Relaxed surfaces of SrIrGa3 (Cmcm)

Miller indices refer to the conventional cell with roughly a = 6.4 Å, b = 10.5 Å, c = 6.2 Å. A slab's termination, or an adsorbate's site, needn't be the most stable one. Unless it was free, the lattice is the bulk crystal's, which may come from another functional.

A (110) slab with H added as an adsorbate (12 Ga, 1 H, 4 Ir and 4 Sr atoms), relaxed in RPBE with the first 10 atoms held:
21
Lattice="6.1802 0 0 0 6.297 0 0 0 24.6076" pbc="T T F"
Ga 3.073 1.574 6.401
Ga 5.252 0.083 6.966
Ga 5.252 3.065 6.966
Sr 2.179 4.723 6.979
Ir 0.988 1.574 7.661
Ir 5.151 4.723 8.865
Ga 0.833 0.013 9.665
Ga 0.833 3.136 9.665
Sr 3.923 1.574 9.799
Ga 3.046 4.723 10.198
Ga 0.34 1.572 11.931
Sr 5.596 4.721 12.294
Ga 2.523 3.221 12.486
Ga 2.523 6.22 12.488
Ir 4.361 1.573 13.169
Ir 2.384 4.718 14.64
Sr 1.161 1.57 15.143
Ga 4.33 3.154 15.11
Ga 4.331 6.283 15.104
Ga 0.157 4.717 15.704
H 2.574 4.717 16.261

A (110) slab with H added as an adsorbate (12 Ga, 1 H, 4 Ir and 4 Sr atoms), relaxed in RPBE with the first 10 atoms held:
21
Lattice="6.1802 0 0 0 6.297 0 0 0 24.6076" pbc="T T F"
Ga 3.073 1.574 6.401
Ga 5.252 0.083 6.966
Ga 5.252 3.065 6.966
Sr 2.179 4.723 6.979
Ir 0.988 1.574 7.661
Ir 5.151 4.723 8.865
Ga 0.833 0.013 9.665
Ga 0.833 3.136 9.665
Sr 3.923 1.574 9.799
Ga 3.046 4.723 10.198
Ga 0.269 1.581 11.917
Sr 5.579 4.727 12.332
Ga 2.509 3.18 12.424
Ga 2.479 6.285 12.423
Ir 4.35 1.538 13.24
Ir 2.384 4.746 14.457
Sr 1.088 1.676 15.114
Ga 4.154 3.146 15.129
Ga 4.29 6.214 15.17
Ga 0.374 4.919 15.817
H 5.609 3.393 16.28

A (110) slab with CO added as an adsorbate (1 C, 12 Ga, 4 Ir, 1 O and 4 Sr atoms), relaxed in RPBE with the first 10 atoms held:
22
Lattice="6.1802 0 0 0 6.297 0 0 0 24.6076" pbc="T T F"
Ga 3.073 1.574 6.401
Ga 5.252 0.083 6.966
Ga 5.252 3.065 6.966
Sr 2.179 4.723 6.979
Ir 0.988 1.574 7.661
Ir 5.151 4.723 8.865
Ga 0.833 0.013 9.665
Ga 0.833 3.136 9.665
Sr 3.923 1.574 9.799
Ga 3.046 4.723 10.198
Ga 0.445 1.574 11.933
Sr 5.63 4.723 12.285
Ga 2.563 3.287 12.583
Ga 2.563 6.158 12.583
Ir 4.405 1.574 13.021
Ir 2.281 4.723 14.906
Ga 4.236 0.101 15.019
Ga 4.236 3.048 15.019
Sr 1.04 1.574 15.172
Ga 6.059 4.723 15.658
C 2.443 4.723 16.764
O 2.598 4.723 17.929

A (110) slab (12 Ga, 4 Ir and 4 Sr atoms), relaxed in RPBE with the first 10 atoms held:
20
Lattice="6.1802 0 0 0 6.297 0 0 0 24.6076" pbc="T T F"
Ga 3.073 1.574 6.401
Ga 5.252 0.083 6.966
Ga 5.252 3.065 6.966
Sr 2.179 4.723 6.979
Ir 0.988 1.574 7.661
Ir 5.151 4.723 8.865
Ga 0.833 0.013 9.665
Ga 0.833 3.136 9.665
Sr 3.923 1.574 9.799
Ga 3.046 4.723 10.198
Ga 0.29 1.574 11.905
Sr 5.596 4.723 12.305
Ga 2.506 3.16 12.437
Ga 2.506 6.285 12.437
Ir 4.365 1.574 13.246
Ir 2.356 4.723 14.442
Sr 1.154 1.574 15.12
Ga 4.276 3.238 15.138
Ga 4.276 6.208 15.138
Ga 0.28 4.723 15.717
